Relaxed structures: Pm-3m NiAl(110) on Fd-3m LiGa(110)

9 cells of NiAl(110) on 4 of LiGa(110), with [2-21] along [1-10]; the film is strained by +1.3% and +1.3% in the plane and −0.5% along its normal. The learned potential PET-MAD placed the film on the substrate, for up to three pairs of terminations. DFT then relaxed up to 6 Å on each side of the interface, with the rest of the substrate held and the rest of the film rigid, and the same atoms of each slab alone.

The interface (54 Al, 48 Ga, 48 Li and 54 Ni atoms), relaxed in r2SCAN+rVV10:
204
Lattice="8.682 0 0 0 12.2782 0 0 0 38.4" pbc="T T F"
Li 2.163 2.951 7.505
Li 6.504 2.951 7.505
Li 4.335 4.726 7.522
Li 8.676 4.726 7.522
Li 2.163 9.09 7.505
Li 6.504 9.09 7.505
Li 4.335 10.865 7.522
Li 8.676 10.865 7.522
Ga 2.168 0.076 7.773
Ga 6.509 0.076 7.773
Ga 4.339 1.467 7.771
Ga 8.68 1.467 7.771
Ga 2.168 6.216 7.773
Ga 6.509 6.216 7.773
Ga 4.339 7.606 7.771
Ga 8.68 7.606 7.771
Li 2.171 1.565 9.947
Li 6.512 1.565 9.947
Ga 4.338 3.091 9.897
Ga 8.679 3.091 9.897
Ga 2.167 4.584 9.891
Ga 6.508 4.584 9.891
Li 4.339 6.113 9.947
Li 8.68 6.113 9.947
Li 2.171 7.704 9.947
Li 6.512 7.704 9.947
Ga 4.338 9.23 9.897
Ga 8.679 9.23 9.897
Ga 2.167 10.723 9.891
Ga 6.508 10.723 9.891
Li 4.339 12.252 9.947
Li 8.68 12.252 9.947
Ga 0.001 1.542 12.116
Ga 4.341 1.542 12.116
Li 2.171 3.078 12.105
Li 6.512 3.078 12.105
Li -0.001 4.599 12.106
Li 4.34 4.599 12.106
Ga 2.171 6.133 12.116
Ga 6.512 6.133 12.116
Ga 0.001 7.681 12.116
Ga 4.341 7.681 12.116
Li 2.171 9.217 12.105
Li 6.512 9.217 12.105
Li -0.001 10.738 12.106
Li 4.34 10.738 12.106
Ga 2.171 12.272 12.116
Ga 6.512 12.272 12.116
Li 4.34 0.006 14.289
Li 2.154 1.523 14.288
Li 6.524 1.531 14.298
Ga 4.348 3.059 14.327
Ga 8.673 3.097 14.275
Ga 2.18 4.577 14.275
Ga 6.504 4.615 14.326
Li 4.328 6.145 14.298
Li 0.015 6.152 14.289
Li 2.173 7.718 14.32
Li 6.511 7.67 14.287
Ga 0.003 9.221 14.335
Ga 4.339 9.218 14.293
Ga 2.167 10.732 14.334
Ga 6.513 10.735 14.293
Li 8.678 12.236 14.321
Ga 8.659 1.58 16.399
Li 2.2 3.043 16.441
Li 8.657 4.629 16.44
Ga 2.195 6.094 16.398
Li 6.504 9.204 16.439
Li 4.354 10.746 16.438
Ga 2.139 0.041 16.523
Ga 4.364 1.458 16.518
Li 6.488 3.033 16.53
Li 4.366 4.643 16.53
Ga 6.492 6.213 16.515
Ga 0.035 7.631 16.523
Ga 4.296 7.682 16.46
Ga 6.56 12.271 16.46
Li 2.17 9.254 16.634
Li 0.004 10.701 16.637
Li 0.096 0.334 18.594
Ga 4.372 3.069 18.63
Ga 8.609 3.177 18.572
Ga 2.248 4.497 18.57
Ga 6.481 4.606 18.631
Li 2.077 7.349 18.589
Li 6.562 7.881 18.643
Ga 4.29 9.279 18.619
Ga 6.571 10.672 18.618
Li 4.295 12.06 18.644
Li 6.405 1.337 18.764
Li 2.274 1.668 18.756
Li 8.587 5.998 18.755
Li 4.446 6.341 18.766
Ga 0.144 9.085 18.79
Ga 2.025 10.864 18.792
Ni 2.038 0.221 20.806
Ni 3.033 3.257 20.817
Ni 7.823 4.402 20.817
Ni 0.135 7.439 20.807
Ni 4.928 8.46 20.847
Ni 5.926 11.476 20.848
Al 4.449 1.192 20.889
Al 0.648 2.346 20.902
Al 1.525 5.313 20.902
Al 6.406 6.467 20.888
Al 7.281 9.344 20.936
Al 3.572 10.591 20.936
Al 5.429 3.827 20.99
Al 2.552 7.932 21.048
Ni 1.087 9.966 20.991
Al 8.304 12 21.046
Ni 6.924 1.77 21.101
Ni 3.932 5.884 21.1
Al 2.544 1.775 22.829
Ni 1.088 3.829 22.815
Al 8.312 5.882 22.829
Ni 6.86 7.909 22.849
Ni 3.997 12.026 22.849
Ni 4.954 2.448 22.936
Al 7.381 3.18 22.931
Al 3.477 4.476 22.931
Ni 5.904 5.207 22.934
Al 0.592 8.595 22.935
Ni 3.023 9.313 22.937
Al 5.427 9.967 22.872
Ni 7.833 10.621 22.937
Al 1.582 11.339 22.934
Al 6.389 0.406 22.956
Ni 0.141 1.116 22.96
Ni 2.033 6.539 22.962
Al 4.468 7.249 22.955
Ni 2.038 0.449 24.908
Al 4.458 1.083 24.916
Ni 6.872 1.791 24.935
Al 0.61 2.488 24.912
Ni 3.019 3.124 24.915
Al 5.428 3.828 24.926
Ni 7.837 4.532 24.915
Al 1.564 5.168 24.912
Ni 3.984 5.865 24.935
Al 6.399 6.572 24.915
Ni 0.136 7.207 24.909
Al 2.535 7.923 24.931
Ni 4.941 8.624 24.923
Al 7.356 9.261 24.917
Ni 1.087 9.967 24.93
Al 3.501 10.673 24.917
Ni 5.915 11.31 24.924
Al 8.322 12.01 24.93
Al 6.394 0.417 26.921
Ni 0.122 1.1 26.93
Al 2.535 1.781 26.921
Ni 4.945 2.464 26.93
Al 7.358 3.146 26.921
Ni 1.086 3.828 26.93
Al 3.5 4.51 26.921
Ni 5.91 5.192 26.93
Al 8.323 5.874 26.921
Ni 2.051 6.557 26.93
Al 4.464 7.238 26.921
Ni 6.874 7.921 26.93
Al 0.606 8.603 26.921
Ni 3.016 9.285 26.93
Al 5.429 9.967 26.921
Ni 7.839 10.649 26.93
Al 1.57 11.331 26.921
Ni 3.98 12.014 26.93
Ni 2.056 0.415 28.887
Al 4.466 1.098 28.936
Ni 6.88 1.78 28.887
Al 0.608 2.462 28.936
Ni 3.021 3.144 28.887
Al 5.431 3.826 28.936
Ni 7.844 4.508 28.887
Al 1.572 5.191 28.936
Ni 3.986 5.872 28.887
Al 6.396 6.555 28.936
Ni 0.127 7.237 28.887
Al 2.537 7.919 28.936
Ni 4.95 8.601 28.887
Al 7.361 9.283 28.936
Ni 1.092 9.965 28.887
Al 3.502 10.647 28.936
Ni 5.915 11.329 28.887
Al 8.325 12.012 28.936
Ni 0.127 1.098 30.842
Ni 4.95 2.462 30.842
Ni 1.092 3.826 30.842
Ni 5.915 5.191 30.842
Ni 2.056 6.555 30.842
Ni 6.88 7.919 30.842
Ni 3.021 9.283 30.842
Ni 7.844 10.647 30.842
Ni 3.986 12.012 30.842
Al 6.397 0.416 30.972
Al 2.538 1.781 30.972
Al 7.362 3.145 30.972
Al 3.503 4.509 30.972
Al 8.326 5.873 30.972
Al 4.468 7.238 30.972
Al 0.609 8.602 30.972
Al 5.433 9.966 30.972
Al 1.574 11.33 30.972

The strained slab of Pm-3m NiAl(110) alone (54 Al and 54 Ni atoms), relaxed in r2SCAN+rVV10:
108
Lattice="8.682 0 0 0 12.2782 0 0 0 24" pbc="T T F"
Al 4.466 1.098 6.914
Al 0.607 2.463 6.914
Al 5.431 3.827 6.914
Al 1.572 5.191 6.914
Al 6.395 6.555 6.914
Al 2.537 7.92 6.914
Al 7.36 9.284 6.914
Al 3.501 10.648 6.914
Al 8.325 12.012 6.914
Ni 2.054 0.416 7.088
Ni 6.878 1.78 7.088
Ni 3.019 3.144 7.088
Ni 7.842 4.509 7.088
Ni 3.983 5.873 7.088
Ni 0.125 7.237 7.088
Ni 4.948 8.602 7.088
Ni 1.089 9.966 7.088
Ni 5.913 11.33 7.088
Al 6.395 0.416 8.985
Ni 0.125 1.098 9.004
Al 2.537 1.78 8.985
Ni 4.949 2.462 9.004
Al 7.36 3.144 8.985
Ni 1.09 3.827 9.004
Al 3.501 4.509 8.985
Ni 5.913 5.191 9.004
Al 8.325 5.873 8.985
Ni 2.054 6.555 9.004
Al 4.466 7.237 8.985
Ni 6.878 7.919 9.004
Al 0.607 8.601 8.985
Ni 3.019 9.283 9.004
Al 5.431 9.966 8.985
Ni 7.842 10.648 9.004
Al 1.572 11.33 8.985
Ni 3.984 12.012 9.004
Ni 2.055 0.416 10.989
Al 4.466 1.098 11.001
Ni 6.878 1.78 10.988
Al 0.608 2.462 11.001
Ni 3.019 3.144 10.988
Al 5.431 3.826 11.001
Ni 7.843 4.508 10.989
Al 1.572 5.19 11.001
Ni 3.984 5.872 10.989
Al 6.396 6.555 11.001
Ni 0.125 7.237 10.988
Al 2.537 7.919 11.001
Ni 4.949 8.601 10.988
Al 7.36 9.283 11.001
Ni 1.09 9.965 10.988
Al 3.502 10.647 11.001
Ni 5.913 11.33 10.988
Al 8.325 12.012 11.001
Al 6.397 0.415 12.997
Ni 0.125 1.097 13.006
Al 2.538 1.779 12.997
Ni 4.948 2.462 13.006
Al 7.362 3.143 12.997
Ni 1.089 3.826 13.006
Al 3.503 4.507 12.997
Ni 5.913 5.19 13.006
Al 8.326 5.872 12.997
Ni 2.054 6.554 13.006
Al 4.468 7.236 12.997
Ni 6.878 7.918 13.006
Al 0.609 8.6 12.997
Ni 3.019 9.283 13.006
Al 5.432 9.964 12.997
Ni 7.842 10.647 13.006
Al 1.574 11.329 12.997
Ni 3.983 12.011 13.006
Ni 2.06 0.413 14.963
Al 4.47 1.095 15.012
Ni 6.883 1.777 14.963
Al 0.611 2.46 15.012
Ni 3.024 3.141 14.963
Al 5.434 3.824 15.012
Ni 7.848 4.506 14.963
Al 1.576 5.188 15.012
Ni 3.989 5.87 14.963
Al 6.399 6.552 15.012
Ni 0.13 7.234 14.963
Al 2.541 7.917 15.012
Ni 4.954 8.598 14.963
Al 7.364 9.281 15.012
Ni 1.095 9.963 14.963
Al 3.505 10.645 15.012
Ni 5.918 11.327 14.963
Al 8.329 12.009 15.012
Ni 0.13 1.095 16.918
Ni 4.954 2.46 16.918
Ni 1.095 3.824 16.918
Ni 5.918 5.188 16.918
Ni 2.06 6.552 16.918
Ni 6.883 7.917 16.918
Ni 3.024 9.281 16.918
Ni 7.848 10.645 16.918
Ni 3.989 12.009 16.918
Al 6.4 0.414 17.048
Al 2.542 1.778 17.048
Al 7.365 3.142 17.048
Al 3.506 4.507 17.048
Al 8.33 5.871 17.048
Al 4.471 7.235 17.048
Al 0.612 8.599 17.048
Al 5.436 9.964 17.048
Al 1.577 11.328 17.048
